Relaxed structures: In0.0625Ga0.9375Sb/Al0.4375Ga0.5625Sb on AlSb(001)

Each layer is strained to the substrate's lattice, and an alloy is one quasirandom cell.

A superlattice of the two layers (Al10Ga36In2Sb48), relaxed in r2SCAN:
96
Lattice="8.7186 0 0 0 8.7186 0 0 0 36.6551" pbc="T T T"
In 8.716 0.001 0.764
Ga 4.362 4.361 0.785
Ga 8.716 4.362 0.766
Ga 4.363 8.717 0.784
Sb 2.176 4.36 2.298
Sb 6.543 4.363 2.303
Sb 2.262 0.001 2.375
Sb 6.458 8.717 2.379
Ga 2.193 2.197 3.848
Ga 6.526 2.197 3.849
Ga 2.193 6.523 3.848
Ga 6.526 6.523 3.853
Sb 0.001 2.18 5.354
Sb 4.359 2.194 5.374
Sb 0.001 6.539 5.355
Sb 4.359 6.526 5.375
Ga 0.001 0.001 6.878
Ga 4.359 0.001 6.88
Ga 0.001 4.36 6.877
Ga 4.359 4.36 6.88
Sb 2.18 0.001 8.405
Sb 6.54 0 8.405
Sb 2.193 4.36 8.385
Sb 6.527 4.36 8.384
Ga 2.196 2.193 9.91
Ga 6.524 2.193 9.911
Ga 2.196 6.526 9.911
Ga 6.524 6.526 9.911
Sb 0.001 2.263 11.388
Sb 0.001 6.456 11.388
Sb 4.359 2.179 11.459
Sb 4.36 6.541 11.46
In 0.001 0.001 13.001
Ga 4.359 0.001 12.99
Ga 0.001 4.359 12.987
Ga 4.359 4.359 12.982
Sb 2.186 4.359 14.511
Sb 6.534 4.358 14.509
Sb 2.274 0 14.6
Sb 6.446 0.002 14.598
Ga 2.205 2.202 16.068
Ga 6.515 2.202 16.068
Ga 2.205 6.517 16.067
Ga 6.514 6.517 16.061
Sb 0 2.182 17.558
Sb 4.36 2.203 17.615
Sb 4.363 6.515 17.61
Sb 8.715 6.536 17.552
Ga 4.362 4.362 19.143
Al 8.718 4.363 19.093
Al -0.001 8.715 19.088
Ga 4.363 8.715 19.105
Sb 6.536 0 20.631
Sb 2.179 4.367 20.636
Sb 6.54 4.359 20.642
Sb 2.184 8.711 20.624
Al 2.182 2.179 22.157
Ga 6.535 2.179 22.157
Ga 2.183 6.539 22.154
Ga 6.536 6.539 22.155
Sb 4.369 2.179 23.684
Sb 8.709 2.185 23.677
Sb 0 6.533 23.666
Sb 4.36 6.539 23.674
Ga 4.364 4.363 25.196
Ga 8.714 4.364 25.194
Ga 4.365 8.715 25.195
Al 8.714 8.715 25.195
Sb 2.187 0 26.713
Sb 2.181 4.359 26.712
Sb 6.537 4.367 26.722
Sb 6.532 8.709 26.723
Al 2.182 2.177 28.247
Al 2.181 6.541 28.243
Ga 6.534 6.539 28.244
Al 6.536 2.176 28.251
Sb 0 2.177 29.783
Sb 4.358 2.17 29.783
Sb 4.368 6.547 29.771
Sb 8.707 6.541 29.77
Ga 4.364 4.364 31.271
Al 8.714 4.364 31.309
Ga 4.364 8.712 31.318
Al 8.714 8.712 31.317
Sb 2.211 4.369 32.802
Sb 6.506 4.359 32.814
Sb 2.189 8.706 32.843
Sb 6.529 -0.001 32.855
Al 2.206 2.197 34.345
Ga 6.507 2.198 34.353
Ga 2.208 6.519 34.35
Ga 6.509 6.52 34.352
Sb 8.71 2.271 35.815
Sb 8.718 6.452 35.812
Sb 4.364 2.181 35.919
Sb 4.359 6.537 35.913
